Relaxed crystal structures

Tl2MgSiSe4 (I-42m), relaxed in r2SCAN+rVV10:
{"group": "I-42m", "cell": {"a": 8.027, "c": 6.509}, "sites": [["Tl", "4c", 0, 0.5, 0], ["Mg", "2a", 0, 0, 0], ["Si", "2b", 0, 0, 0.5], ["Se", "8i", 0.1601, 0.1601, 0.2843]]}
